Relaxed structures from a DFT study of these cases:
- an O vacancy with added H and F near the interface of amorphous SiO2 on amorphous InGaZnO4 (model 2)
- an O vacancy near the interface of amorphous SiO2 on amorphous InGaZnO4 (model 2)

They can include metastable forms and reference structures, such as a clean host or a free molecule. Learned potentials proposed many of the starting structures, and made any amorphous part.

A periodic cell (FGa20HIn20O149Si35Zn20, charge +2), relaxed in r2SCAN:
246
Lattice="11 0 0 0 11 0 0 0 26.7144" pbc="T T T"
In 0.045 9.031 0.04
O 6.989 1.466 0.103
In 8.656 6.106 0.102
Zn 9.072 1.114 0.201
O 3.531 9.008 0.164
F 7.16 3.919 0.342
Zn 10.712 3.52 0.635
O 6.731 6.907 0.744
O 6.801 9.491 0.898
Zn 5.934 0.188 1.023
O 9.759 10.503 0.997
Ga 2.568 10.48 1.11
Zn 2.671 7.5 1.225
O 9.734 7.738 1.244
Zn 2.259 2.495 1.648
O 9.485 2.396 1.734
O 3.971 6.146 1.687
O 4.246 0.052 1.786
H 4.381 3.603 1.834
O 1.429 9.157 1.805
O 1.068 4.016 2.073
O 9.038 5.281 2.076
O 1.652 0.81 2.188
In 8.483 9.229 2.256
Zn 10.716 6.555 2.41
Zn 10.562 0.701 2.456
O 3.803 3.34 2.573
In 5.729 6.681 2.578
In 7.989 3.403 2.759
O 1.515 6.829 2.907
O 6.612 1.958 3.296
In 2.86 5.258 3.253
O 7.49 7.649 3.438
Ga 4.564 10.259 3.461
O 8.934 10.814 3.531
O 6.757 5.053 3.619
Ga 1.629 8.582 3.638
O 3.528 8.763 3.693
O 6.367 10.184 3.741
Ga 8.48 6.005 3.836
In 0.097 3.599 3.873
Zn 4.863 2.317 4.052
O 0.134 1.612 4.213
Zn 1.891 0.787 4.319
O 9.174 4.081 4.436
O 4.459 6.306 4.38
O 10.089 6.721 4.389
O 3.863 0.64 4.478
Ga 7.359 0.648 4.452
O 0.904 10 4.617
O 1.634 4.602 4.983
Zn 6.897 8.682 5.124
Zn 10.053 0.066 5.17
O 4.444 3.708 5.338
Ga 5.708 5.154 5.318
Ga 3.715 7.737 5.463
O 1.786 7.76 5.524
O 8.634 1.383 5.634
O 5.043 9.023 5.947
Ga 2.76 3.599 6.148
O 6.659 6.735 6.071
O 8.338 9.585 6.077
O 6.177 0.99 6.193
O 2.332 1.791 6.236
In 0.18 6.395 6.187
O 6.962 4.202 6.399
In 4.324 0.06 6.523
In 9.048 3.27 6.471
Ga 1.084 9.486 6.471
O 10.984 10.982 6.921
O 4.01 6.646 6.989
O 9.498 5.33 7.054
O 2.704 9.861 7.236
Zn 7.9 0.397 7.299
Ga 7.699 5.795 7.309
Ga 0.879 1.495 7.419
Zn 6.219 2.645 7.351
O 10.949 3.083 7.388
O 10.855 8.315 7.42
Zn 5.583 7.746 7.486
Ga 9.025 8.84 7.592
O 2.866 4.119 7.879
O 8.079 2.272 8.142
O 1.072 6.069 8.159
O 8.165 7.399 8.332
Ga 2.989 5.982 8.351
O 4.433 0.619 8.572
Zn 0.144 4.44 8.814
O 8.369 10.134 8.775
Zn 3.363 2.499 8.869
O 5.412 3.045 9.028
O 7.196 5.218 9.043
O 5.416 8.75 9.031
O 1.687 1.437 9.064
Ga 0.666 7.819 9.233
In 3.534 9.715 9.175
O 2.575 7.73 9.497
O 4.192 5.768 9.786
Ga 8.711 6.155 9.801
Ga 8.612 2.68 9.852
Ga 5.664 4.641 9.925
O 0.508 9.578 10.01
Zn 9.812 10.558 10.05
O 9.995 1.493 10.114
O 9.494 4.369 10.15
O 10.314 7.067 10.192
In 6.995 8.915 10.342
In 5.254 1.325 10.47
Ga 0.719 1.964 10.517
O 3.663 2.629 10.839
O 1.04 3.818 10.755
O 7.359 2.123 11.11
Ga 3.726 7.068 11.129
O 3.492 10.6 11.051
O 7.882 7.092 11.168
O 6.08 10.609 11.322
O 8.71 9.719 11.522
Ga 2.73 3.919 11.648
O 5.918 4.726 11.744
In 1.567 10.106 11.735
Zn 10.559 4.645 11.928
O 5.326 7.87 11.85
O 0.922 1.099 12.099
O 3.006 5.676 12.221
In 9.658 7.933 12.247
O 2.718 8.258 12.236
In 7.595 0.361 12.494
Zn 6.943 3.377 12.676
O 10.802 6.296 12.801
In 6.703 6.393 12.783
In 4.389 9.637 12.776
Zn 1.484 7.034 13.158
O 0.314 9.053 13.278
O 2.561 3.418 13.408
O 6.164 1.845 13.483
O 8.103 4.734 13.505
O 10.352 3.463 13.601
O 9.014 0.746 13.827
O 8.177 7.574 13.821
O 2.455 10.466 13.785
In 0.948 2.088 13.907
O 5.644 10.482 14.172
In 3.469 5.049 14.27
O 5.281 6.201 14.396
Si 1.142 9.841 14.474
Si 9.185 4.103 14.572
Si 5.619 0.995 14.767
O 0.18 0.065 14.981
O 2.174 6.493 15.047
Si 9.534 0 15.133
O 4.156 1.512 15.244
Si 8.176 8.115 15.349
O 8.951 9.519 15.302
O 8.302 3.039 15.42
O 4.031 8.223 15.585
O 1.651 2.466 15.742
O 9.86 5.033 15.735
Si 5.305 7.222 15.695
O 1.435 8.898 15.741
O 6.609 8.132 15.783
O 6.614 1.162 16.049
Si 2.526 7.751 16.031
Si 3.173 2.396 16.159
O 3.886 3.969 16.163
O 9.208 0.808 16.484
Si 7.999 1.876 16.498
O 8.903 7.266 16.494
O 5.096 6.212 16.943
Si 9.402 5.85 17.066
Si 4.656 4.74 17.435
O 2.555 7.482 17.607
O 3.179 1.939 17.694
O 5.917 3.882 17.879
O 8.213 5.097 17.865
O 7.997 2.45 18.007
O 10.552 6.148 18.164
O 0.744 0.794 18.417
Si 7.41 3.86 18.512
O 3.645 4.841 18.664
Si 2.023 1.77 18.806
Si 2.562 7.918 19.166
O 1.415 3.192 19.273
O 9.844 9.784 19.254
O 2.967 9.463 19.398
Si 10.843 0.054 19.558
Si 10.852 6.548 19.712
O 1.11 7.552 19.748
O 2.877 1.071 20.001
O 3.624 7.062 20.012
O 7.398 3.936 20.127
Si 3.806 5.476 20.154
O 9.919 1.135 20.365
O 9.679 7.422 20.439
O 0.149 5.163 20.522
Si 2.537 10.575 20.503
Si 9.281 8.986 20.595
O 0.941 10.489 20.622
Si 1.281 4.005 20.665
O 5.28 5.313 20.735
O 2.684 4.737 21.049
O 7.689 9.043 20.968
Si 6.48 4.458 21.356
Si 9.39 0.583 21.801
O 0.996 2.881 21.801
O 9.807 9.968 21.844
O 7.766 0.536 21.923
O 3.167 10.377 21.955
O 5.786 3.207 22.126
Si 7.237 10.004 22.221
O 5.649 9.859 22.343
O 7.287 5.374 22.393
O 10.044 1.506 22.958
Si 4.362 10.564 22.992
Si 0.47 2.251 23.174
O 4.772 1.089 23.325
O 9.628 4.931 23.431
O 8.799 7.348 23.408
Si 5.23 2.606 23.484
Si 8.268 5.816 23.592
O 7.84 9.708 23.716
O 1.39 1.187 24.02
O 3.925 3.374 24.127
O 0.948 5.996 24.249
O 0.506 3.445 24.264
Si 8.873 8.649 24.366
O 3.873 9.919 24.389
Si 10.81 4.865 24.5
O 6.419 2.777 24.618
O 3.222 7.344 24.792
O 10.312 9.137 24.841
O 7.672 5.592 25.061
Si 2.052 6.379 25.361
O 5.578 8.314 25.444
Si 3.994 8.655 25.368
Si 1.224 1.243 25.637
Si 3.433 3.531 25.647
O 8.16 8.194 25.805
O 2.745 4.959 25.902
O 10.315 4.922 26.075
O 10.825 1.814 26.232
O 2.408 2.346 26.234
Si 6.316 2.818 26.208
O 1.558 10.794 26.271
Si 6.719 8.255 26.545
O 4.774 3.212 26.607
O 1.304 7.147 26.575

A periodic cell (FGa20HIn20O149Si35Zn20, charge +2), relaxed in r2SCAN:
246
Lattice="11 0 0 0 11 0 0 0 26.7144" pbc="T T T"
In 8.613 6.126 0.099
In 0.111 8.964 0.068
Zn 9.486 0.943 0.15
O 3.498 9.069 0.162
F 7.237 3.647 0.275
Zn 10.627 3.55 0.642
O 6.74 7.024 0.798
O 6.911 9.647 0.939
O 9.868 10.383 1.069
Zn 2.724 7.549 1.247
Ga 2.578 10.536 1.158
O 9.779 7.639 1.262
O 9.401 2.267 1.618
Zn 2.27 2.574 1.708
O 4.004 6.198 1.67
Zn 6.141 0.282 1.776
O 1.463 9.167 1.837
O 4.236 10.987 1.913
O 8.958 5.181 2.015
O 0.898 4.08 2.066
O 1.605 0.861 2.183
Zn 10.787 6.355 2.338
In 8.554 9.119 2.296
Zn 10.564 0.682 2.544
In 5.75 6.608 2.602
In 7.989 3.302 2.747
O 3.545 3.307 2.878
O 1.547 6.795 2.89
O 6.567 1.799 3.189
In 2.904 5.231 3.208
O 7.521 7.575 3.478
O 8.902 10.766 3.538
O 6.767 4.968 3.628
Ga 4.473 10.159 3.571
Ga 1.591 8.53 3.653
O 3.493 8.646 3.734
O 6.32 10.156 3.716
Ga 8.514 5.903 3.808
Zn 4.735 2.314 3.994
In 0.167 3.608 3.964
Zn 1.886 0.803 4.332
O 0.109 1.608 4.254
O 10.148 6.576 4.323
O 9.173 3.987 4.396
O 4.475 6.217 4.411
Ga 7.324 0.571 4.538
O 3.839 0.576 4.564
O 0.886 9.976 4.62
O 1.623 4.654 5.097
Zn 6.901 8.593 5.149
Zn 10.037 0.017 5.193
Ga 5.735 5.085 5.334
O 4.565 3.583 5.542
O 1.764 7.734 5.541
Ga 3.701 7.663 5.469
O 8.63 1.349 5.64
O 5.04 8.976 5.921
O 6.633 6.693 6.104
O 8.339 9.544 6.058
O 6.201 0.916 6.207
O 2.293 1.808 6.237
Ga 2.794 3.597 6.174
In 0.224 6.328 6.174
O 7.034 4.176 6.397
In 9.048 3.239 6.474
Ga 1.083 9.46 6.479
In 4.338 0.007 6.562
O 10.982 10.957 6.935
O 9.518 5.312 7.014
O 3.978 6.629 7.017
Zn 7.901 0.398 7.348
Zn 6.169 2.654 7.3
Ga 7.728 5.777 7.311
O 2.701 9.83 7.256
Ga 0.871 1.478 7.43
O 10.912 3.047 7.437
O 10.855 8.291 7.425
Zn 5.559 7.707 7.504
Ga 9.032 8.818 7.586
O 2.826 4.102 7.921
O 8.047 2.256 8.147
O 1.062 6.062 8.198
O 8.179 7.375 8.329
Ga 2.972 5.959 8.385
O 4.425 0.607 8.585
Zn 0.16 4.418 8.831
O 8.371 10.108 8.772
Zn 3.35 2.478 8.882
O 5.403 3.041 9.009
O 7.204 5.199 9.043
O 5.416 8.762 9.016
O 1.678 1.41 9.078
Ga 0.655 7.801 9.238
In 3.519 9.7 9.199
O 2.569 7.718 9.53
Ga 8.604 2.676 9.846
O 4.205 5.77 9.794
Ga 8.708 6.145 9.81
Ga 5.665 4.628 9.92
O 0.503 9.565 10.015
O 9.977 1.479 10.123
Zn 9.809 10.541 10.051
O 9.492 4.36 10.159
O 10.303 7.066 10.212
In 6.979 8.911 10.349
In 5.273 1.331 10.462
Ga 0.702 1.946 10.523
O 3.675 2.619 10.846
O 1.034 3.797 10.767
O 7.353 2.123 11.111
Ga 3.716 7.062 11.141
O 3.481 10.586 11.068
O 7.868 7.089 11.166
O 6.074 10.61 11.324
O 8.7 9.716 11.525
Ga 2.727 3.898 11.652
O 5.92 4.718 11.742
In 1.556 10.095 11.743
Zn 10.552 4.635 11.935
O 5.318 7.872 11.852
O 0.909 1.088 12.108
O 2.995 5.66 12.219
In 9.65 7.928 12.246
O 2.711 8.246 12.263
In 7.595 0.36 12.494
Zn 6.944 3.375 12.681
O 10.786 6.286 12.813
In 6.696 6.388 12.779
In 4.377 9.635 12.791
Zn 1.471 7.016 13.154
O 0.294 9.057 13.277
O 2.562 3.4 13.413
O 6.167 1.845 13.491
O 8.104 4.734 13.508
O 10.353 3.462 13.617
O 9.007 0.762 13.833
O 8.165 7.577 13.817
O 2.44 10.464 13.796
In 0.944 2.079 13.916
O 5.639 10.483 14.181
In 3.466 5.037 14.265
O 5.274 6.194 14.389
Si 1.125 9.836 14.476
Si 9.184 4.109 14.579
Si 5.619 0.997 14.774
O 0.168 0.06 14.992
O 2.163 6.474 15.038
Si 9.521 0.01 15.138
O 4.155 1.513 15.252
Si 8.16 8.126 15.341
O 8.923 9.534 15.296
O 8.299 3.051 15.434
O 4.015 8.215 15.568
O 9.856 5.047 15.74
Si 5.294 7.22 15.684
O 1.414 8.88 15.734
O 1.649 2.458 15.751
O 6.592 8.137 15.774
Si 2.511 7.736 16.012
O 6.611 1.169 16.058
Si 3.171 2.394 16.166
O 3.879 3.971 16.168
O 9.202 0.816 16.492
Si 7.995 1.886 16.508
O 8.893 7.284 16.488
O 5.098 6.214 16.936
Si 9.386 5.868 17.063
Si 4.649 4.747 17.433
O 2.542 7.46 17.586
O 3.183 1.941 17.704
O 8.187 5.115 17.846
O 5.902 3.883 17.892
O 7.992 2.464 18.017
O 10.518 6.17 18.177
O 0.734 0.831 18.431
Si 7.401 3.878 18.51
O 3.642 4.873 18.662
Si 2.025 1.792 18.816
Si 2.542 7.942 19.129
O 1.437 3.229 19.264
O 2.94 9.495 19.319
O 9.816 9.828 19.28
Si 10.836 0.086 19.57
Si 10.84 6.584 19.715
O 1.092 7.595 19.722
O 2.865 1.081 20.018
O 3.604 7.11 19.999
O 7.402 3.982 20.126
Si 3.81 5.528 20.142
O 9.94 1.173 20.4
O 0.165 5.202 20.523
O 9.681 7.46 20.467
Si 2.529 10.568 20.47
Si 9.286 9.025 20.63
O 0.935 10.486 20.612
Si 1.3 4.046 20.653
O 5.296 5.398 20.704
O 2.702 4.779 21.047
O 7.699 9.087 21.025
Si 6.473 4.52 21.338
Si 9.427 0.624 21.841
O 1.016 2.91 21.774
O 9.824 10.004 21.88
O 3.177 10.279 21.9
O 7.802 0.591 21.978
O 5.738 3.276 22.079
Si 7.262 10.063 22.27
O 7.269 5.414 22.404
O 5.675 9.934 22.391
O 10.099 1.544 22.993
Si 4.328 10.593 22.955
O 4.621 1.163 23.18
Si 0.52 2.317 23.172
Si 5.126 2.653 23.398
O 9.602 4.968 23.447
O 8.771 7.38 23.471
Si 8.237 5.841 23.619
O 7.856 9.769 23.773
O 1.479 1.27 23.995
O 3.868 3.456 24.076
O 0.566 3.553 24.214
O 0.898 6.125 24.236
Si 8.874 8.686 24.419
O 3.88 10.008 24.391
O 6.326 2.699 24.548
Si 10.811 4.937 24.491
O 3.235 7.441 24.771
O 10.312 9.184 24.892
O 7.614 5.584 25.077
Si 2.044 6.484 25.317
Si 4.001 8.748 25.384
O 5.596 8.461 25.511
Si 1.333 1.302 25.614
Si 3.394 3.651 25.605
O 2.69 5.059 25.842
O 8.16 8.237 25.852
H 6.385 0.63 26.025
O 10.912 1.912 26.128
Si 6.156 2.853 26.119
O 10.304 4.968 26.061
O 2.454 2.425 26.228
O 1.602 10.865 26.282
O 4.743 3.463 26.54
O 1.337 7.2 26.58
Si 6.733 8.39 26.622
O 6.49 1.314 26.703

A periodic cell (FGa20HIn20O149Si35Zn20, charge +2), relaxed in r2SCAN:
246
Lattice="11 0 0 0 11 0 0 0 26.7144" pbc="T T T"
In 10.98 9.104 0.069
Zn 9.094 1.355 0.209
O 3.486 8.993 0.157
In 8.563 6.183 0.359
Zn 10.797 3.654 0.709
Zn 6.015 0.595 0.767
F 7.01 4.192 0.827
O 6.727 9.715 0.778
O 6.612 7.034 0.863
O 9.7 10.649 0.929
Ga 2.617 10.517 1.078
Zn 2.591 7.504 1.213
O 9.655 7.896 1.353
O 4.358 0.158 1.62
Zn 2.378 2.533 1.64
O 3.901 6.191 1.722
O 9.572 2.55 1.84
H 4.463 3.767 1.791
O 1.421 9.229 1.791
O 1.163 4.051 2.116
O 1.73 0.856 2.174
O 9.091 5.407 2.229
In 8.347 9.394 2.26
Zn 10.604 0.755 2.42
O 3.901 3.426 2.511
Zn 10.63 6.794 2.602
In 7.944 3.505 2.747
In 5.628 6.745 2.683
O 1.473 6.912 2.951
O 6.641 1.997 3.283
In 2.789 5.283 3.258
Ga 4.648 10.364 3.309
O 7.44 7.721 3.462
O 8.979 10.902 3.525
Ga 1.714 8.671 3.619
O 3.616 8.852 3.615
O 6.723 5.122 3.685
O 6.433 10.238 3.709
In 0.026 3.617 3.824
Zn 4.889 2.394 4.005
Ga 8.409 6.085 3.97
O 0.183 1.642 4.196
Zn 1.945 0.831 4.289
O 3.924 0.688 4.399
O 4.4 6.337 4.427
Ga 7.39 0.72 4.459
O 9.145 4.135 4.488
O 10.005 6.835 4.534
O 0.967 10.053 4.614
O 1.573 4.628 4.999
Zn 6.9 8.748 5.133
Zn 10.106 0.133 5.152
O 4.41 3.744 5.311
Ga 5.671 5.184 5.37
O 1.828 7.81 5.53
Ga 3.733 7.785 5.503
O 8.668 1.417 5.654
O 5.065 9.054 5.961
Ga 2.733 3.618 6.133
O 6.692 6.753 6.072
O 8.34 9.626 6.096
O 6.201 1.018 6.181
O 2.369 1.791 6.23
In 0.204 6.404 6.213
O 6.934 4.224 6.439
In 4.329 0.108 6.475
In 9.063 3.296 6.499
Ga 1.106 9.508 6.462
O 0.001 10.998 6.915
O 4.058 6.67 7.015
O 9.51 5.334 7.13
O 2.731 9.895 7.219
Zn 7.927 0.408 7.299
Ga 7.7 5.803 7.336
Ga 0.905 1.503 7.416
Zn 6.233 2.645 7.376
O 10.978 3.092 7.395
O 10.878 8.334 7.425
Zn 5.633 7.779 7.496
Ga 9.044 8.855 7.592
O 2.893 4.134 7.862
O 8.091 2.285 8.159
O 1.094 6.08 8.167
O 8.168 7.424 8.343
Ga 3.012 5.992 8.353
O 4.458 0.642 8.549
Zn 0.129 4.462 8.817
O 8.388 10.145 8.786
Zn 3.381 2.518 8.859
O 5.433 8.764 9.049
O 1.708 1.446 9.063
O 5.429 3.054 9.053
O 7.195 5.249 9.073
Ga 0.682 7.841 9.237
In 3.558 9.74 9.154
O 2.593 7.754 9.491
O 4.189 5.766 9.802
Ga 8.724 6.174 9.813
Ga 8.617 2.69 9.874
Ga 5.669 4.652 9.946
O 0.521 9.6 10.006
O 10.005 1.509 10.121
Zn 9.824 10.573 10.06
O 9.493 4.382 10.171
O 10.328 7.085 10.195
In 7.02 8.934 10.342
In 5.246 1.327 10.475
Ga 0.733 1.979 10.511
O 3.658 2.639 10.837
O 1.038 3.832 10.759
O 3.504 10.617 11.039
O 7.365 2.134 11.133
Ga 3.731 7.083 11.128
O 7.893 7.107 11.186
O 6.085 10.617 11.332
O 8.719 9.736 11.534
Ga 2.728 3.932 11.646
In 1.578 10.122 11.729
O 5.911 4.736 11.767
Zn 10.554 4.646 11.943
O 5.329 7.873 11.861
O 0.925 1.111 12.095
O 3.001 5.689 12.223
O 2.718 8.273 12.23
In 9.659 7.946 12.263
In 7.598 0.376 12.502
Zn 6.926 3.381 12.699
O 10.794 6.301 12.81
In 6.703 6.404 12.795
In 4.395 9.646 12.766
Zn 1.487 7.03 13.134
O 0.31 9.069 13.265
O 2.562 3.42 13.406
O 6.148 1.845 13.503
O 8.088 4.734 13.533
O 10.341 3.465 13.618
O 8.175 7.579 13.841
O 2.45 10.477 13.783
O 8.998 0.733 13.858
In 0.946 2.092 13.905
O 5.618 10.48 14.19
In 3.473 5.047 14.266
O 5.277 6.203 14.412
Si 1.138 9.846 14.466
Si 9.172 4.095 14.592
Si 5.603 0.991 14.785
O 0.176 0.064 14.991
O 2.163 6.487 15.02
Si 9.532 10.988 15.158
O 4.147 1.516 15.284
O 8.964 9.502 15.34
O 8.291 3.026 15.438
Si 8.164 8.111 15.372
O 4.013 8.215 15.611
O 1.634 2.465 15.745
Si 5.293 7.223 15.712
O 1.423 8.892 15.727
O 9.838 5.019 15.767
O 6.592 8.141 15.794
Si 2.501 7.735 16.015
O 6.607 1.142 16.061
Si 3.149 2.401 16.181
O 3.857 3.978 16.177
O 9.204 0.798 16.508
Si 7.989 1.859 16.51
O 8.86 7.244 16.525
O 5.091 6.21 16.962
Si 9.368 5.831 17.094
Si 4.632 4.742 17.446
O 2.488 7.425 17.584
O 3.135 1.963 17.724
O 5.884 3.865 17.883
O 8.189 5.073 17.908
O 7.971 2.428 18.023
O 10.516 6.135 18.193
O 0.684 0.855 18.465
Si 7.371 3.832 18.526
O 3.625 4.846 18.68
Si 1.994 1.791 18.85
Si 2.514 7.911 19.125
O 1.406 3.213 19.34
O 2.879 9.473 19.292
O 9.809 9.813 19.257
Si 10.796 0.085 19.594
Si 10.818 6.547 19.734
O 1.086 7.536 19.759
O 2.847 1.051 20.025
O 3.612 7.101 19.977
O 7.321 3.885 20.146
Si 3.774 5.516 20.154
O 9.869 1.121 20.46
O 9.651 7.433 20.459
Si 2.498 10.536 20.463
O 0.096 5.174 20.572
Si 9.261 9.001 20.587
O 0.905 10.485 20.626
Si 1.256 4.043 20.717
O 5.248 5.345 20.745
O 7.663 9.065 20.938
O 2.644 4.814 21.069
Si 6.308 4.302 21.334
Si 9.41 0.533 21.91
O 0.972 2.941 21.872
O 5.494 3.042 21.932
O 9.809 9.916 21.87
O 3.158 10.195 21.873
O 7.797 0.461 22.141
Si 7.23 9.921 22.268
O 5.643 9.866 22.406
O 7.043 5.026 22.576
O 10.099 1.461 23.045
Si 4.281 10.507 22.962
Si 0.485 2.29 23.248
O 4.505 1.061 23.263
Si 5.039 2.554 23.392
O 9.414 4.563 23.605
O 7.827 9.347 23.672
Si 7.993 5.296 23.814
O 8.475 6.837 23.869
O 3.79 3.427 24.024
O 1.448 1.264 24.079
O 0.505 3.488 24.349
O 0.707 6.04 24.277
O 6.261 2.708 24.441
O 3.807 9.881 24.368
Si 8.763 8.324 24.47
Si 10.668 4.831 24.583
O 3.069 7.37 24.753
O 10.23 8.772 24.871
O 7.367 4.791 25.299
Si 1.885 6.426 25.336
Si 3.908 8.629 25.353
O 5.493 8.25 25.451
Si 3.471 3.675 25.582
Si 1.325 1.347 25.7
O 2.602 5.012 25.831
Si 6.51 3.387 25.938
O 8.042 8.067 25.943
O 10.121 4.98 26.145
O 2.572 2.404 26.258
O 1.572 10.854 26.271
O 10.96 1.949 26.352
O 4.905 3.649 26.398
O 1.199 7.186 26.588
Si 6.58 8.349 26.613
O 7.154 1.944 26.662

A periodic cell (FGa20HIn20O149Si35Zn20, charge +2), relaxed in r2SCAN:
246
Lattice="11 0 0 0 11 0 0 0 26.7144" pbc="T T T"
In 0.052 8.958 0.048
In 8.622 6.097 0.105
Zn 9.095 1.095 0.195
O 7.062 1.445 0.157
O 3.545 8.972 0.236
F 7.114 3.918 0.33
Zn 10.83 3.493 0.655
O 6.735 6.999 0.784
O 6.869 9.587 0.991
O 9.804 10.474 1.014
Ga 2.542 10.405 1.083
Zn 2.712 7.446 1.289
O 9.805 7.632 1.273
Zn 6.199 0.353 1.537
Zn 3.041 2.005 1.603
O 4.224 0.206 1.721
O 9.521 2.392 1.733
O 4.005 6.059 1.717
O 1.37 9.163 1.815
H 4.428 3.842 1.963
O 1.67 0.832 2.141
O 0.858 4.392 2.127
O 8.884 5.247 2.051
Zn 10.884 6.293 2.267
In 8.587 9.159 2.268
Zn 10.608 0.741 2.378
O 3.869 3.386 2.617
In 5.743 6.683 2.596
In 7.964 3.398 2.691
O 1.601 6.882 2.947
O 6.593 1.882 3.14
In 2.846 5.244 3.313
Ga 4.456 10.336 3.43
O 7.512 7.667 3.485
O 8.855 10.809 3.531
Ga 1.566 8.608 3.645
O 6.725 5.064 3.667
O 3.463 8.843 3.687
O 6.261 10.247 3.703
In 0.055 3.623 3.849
Ga 8.498 5.996 3.797
O 0.096 1.63 4.177
Zn 1.829 0.818 4.277
Zn 4.983 2.328 4.294
O 10.156 6.614 4.311
O 3.752 0.706 4.427
O 9.111 4.033 4.418
O 4.457 6.412 4.386
Ga 7.317 0.648 4.469
O 0.827 10.027 4.625
O 1.559 4.632 5.044
Zn 10.038 0.093 5.089
Zn 6.859 8.709 5.122
O 4.347 3.854 5.303
Ga 5.678 5.232 5.341
O 1.755 7.818 5.547
Ga 3.681 7.804 5.459
O 8.576 1.375 5.672
O 5.938 1.289 5.896
O 5.005 9.099 5.96
In 0.189 6.375 6.149
O 6.625 6.785 6.126
O 8.296 9.586 6.11
Ga 2.711 3.644 6.18
O 2.318 1.825 6.266
O 6.915 4.235 6.429
In 4.243 0.136 6.482
In 9.014 3.325 6.451
Ga 1.018 9.511 6.48
O 10.889 0.034 6.921
O 9.464 5.37 7.035
O 3.971 6.701 6.987
O 2.631 9.939 7.241
Ga 7.664 5.808 7.34
Zn 8.353 0.437 7.407
Ga 0.856 1.513 7.427
Zn 6.236 2.615 7.352
O 10.909 3.095 7.4
O 10.824 8.321 7.424
Zn 5.546 7.795 7.492
Ga 8.989 8.791 7.601
O 2.847 4.144 7.917
O 8.092 2.277 8.147
O 1.056 6.082 8.152
Ga 2.983 6.016 8.361
O 8.124 7.393 8.392
O 4.46 0.622 8.531
Zn 0.167 4.444 8.822
O 8.441 10.107 8.815
Zn 3.367 2.51 8.87
O 5.422 3.036 9.027
O 1.687 1.446 9.061
O 7.224 5.174 9.076
O 5.401 8.753 9.064
In 3.523 9.73 9.149
Ga 0.658 7.815 9.226
O 2.573 7.731 9.491
O 4.22 5.785 9.777
Ga 8.722 6.136 9.828
Ga 8.622 2.688 9.872
Ga 5.669 4.629 9.937
O 0.532 9.574 10.017
O 9.997 1.48 10.104
Zn 9.836 10.53 10.128
O 9.519 4.359 10.171
O 10.315 7.07 10.203
In 6.989 8.88 10.372
In 5.263 1.313 10.452
Ga 0.721 1.959 10.521
O 3.677 2.625 10.838
O 1.053 3.81 10.764
O 3.504 10.607 11.032
O 7.366 2.116 11.117
Ga 3.753 7.067 11.129
O 7.895 7.065 11.201
O 6.086 10.605 11.323
O 8.702 9.695 11.56
Ga 2.745 3.913 11.653
In 1.589 10.1 11.739
O 5.913 4.715 11.759
Zn 10.58 4.631 11.948
O 5.354 7.866 11.862
O 0.921 1.088 12.1
O 3.026 5.672 12.222
O 2.748 8.258 12.232
In 9.666 7.912 12.274
In 7.585 0.35 12.518
Zn 6.946 3.368 12.683
O 10.827 6.285 12.811
In 6.713 6.373 12.809
In 4.408 9.643 12.765
Zn 1.51 7.032 13.155
O 0.337 9.038 13.28
O 2.571 3.41 13.41
O 6.17 1.843 13.502
O 8.112 4.717 13.516
O 10.363 3.454 13.617
O 9.021 0.735 13.834
O 8.191 7.548 13.848
O 2.469 10.462 13.784
In 0.959 2.077 13.912
O 5.661 10.478 14.171
In 3.477 5.037 14.281
O 5.287 6.192 14.413
Si 1.159 9.832 14.477
Si 9.193 4.092 14.588
Si 5.628 0.988 14.783
O 0.191 0.054 14.979
O 2.186 6.49 15.047
Si 9.544 10.988 15.139
O 4.165 1.497 15.265
O 8.963 9.506 15.306
O 8.313 3.025 15.434
Si 8.187 8.103 15.371
O 4.042 8.214 15.61
O 1.66 2.454 15.745
O 9.862 5.028 15.749
Si 5.313 7.21 15.716
O 1.452 8.894 15.747
O 6.617 8.121 15.8
Si 2.534 7.74 16.043
O 6.627 1.146 16.061
Si 3.178 2.383 16.176
O 3.89 3.957 16.176
O 9.222 0.794 16.491
Si 8.013 1.861 16.511
O 8.912 7.261 16.521
O 5.104 6.196 16.961
Si 9.407 5.84 17.087
Si 4.665 4.722 17.45
O 2.548 7.456 17.615
O 3.176 1.926 17.71
O 5.928 3.86 17.88
O 8.216 5.083 17.878
O 8.011 2.434 18.02
O 10.553 6.136 18.186
O 0.745 0.78 18.437
Si 7.416 3.842 18.524
O 3.661 4.814 18.684
Si 2.026 1.753 18.829
Si 2.568 7.894 19.176
O 1.42 3.175 19.298
O 9.839 9.775 19.279
O 2.968 9.441 19.397
Si 10.845 0.04 19.582
Si 10.855 6.535 19.735
O 1.123 7.526 19.77
O 2.883 1.047 20.017
O 3.642 7.042 20.013
O 7.398 3.916 20.137
Si 3.814 5.455 20.174
O 9.928 1.129 20.386
O 0.143 5.146 20.541
O 9.688 7.415 20.465
Si 2.545 10.548 20.513
Si 9.283 8.979 20.625
O 0.948 10.465 20.636
Si 1.279 3.992 20.687
O 5.279 5.281 20.772
O 7.693 9.029 21.011
O 2.679 4.731 21.064
Si 6.49 4.429 21.378
Si 9.386 0.58 21.819
O 0.993 2.873 21.825
O 7.759 0.528 21.93
O 9.813 9.968 21.865
O 3.187 10.327 21.954
O 5.816 3.168 22.15
Si 7.244 9.998 22.262
O 7.311 5.346 22.403
O 5.661 9.821 22.415
O 10.03 1.509 22.978
Si 4.352 10.522 23.025
Si 0.461 2.247 23.199
O 4.749 1.056 23.336
O 8.751 7.369 23.427
Si 5.248 2.559 23.501
O 9.658 4.98 23.459
Si 8.27 5.822 23.606
O 7.877 9.747 23.753
O 1.383 1.173 24.026
O 3.959 3.357 24.141
O 0.497 3.438 24.289
O 1.002 5.973 24.298
Si 8.878 8.655 24.397
O 3.819 9.877 24.409
Si 10.828 4.872 24.539
O 6.436 2.698 24.639
O 10.347 9.084 24.845
O 3.304 7.29 24.89
O 7.657 5.596 25.067
Si 2.109 6.327 25.418
Si 4.02 8.651 25.426
O 5.62 8.434 25.507
Si 1.244 1.198 25.648
Si 3.458 3.466 25.661
O 2.772 4.889 25.941
O 8.183 8.244 25.858
O 10.314 4.913 26.104
O 2.466 2.253 26.236
Si 6.338 2.741 26.229
O 1.559 10.73 26.243
O 10.862 1.79 26.258
O 4.781 3.095 26.63
O 1.354 7.089 26.632
Si 6.751 8.374 26.621
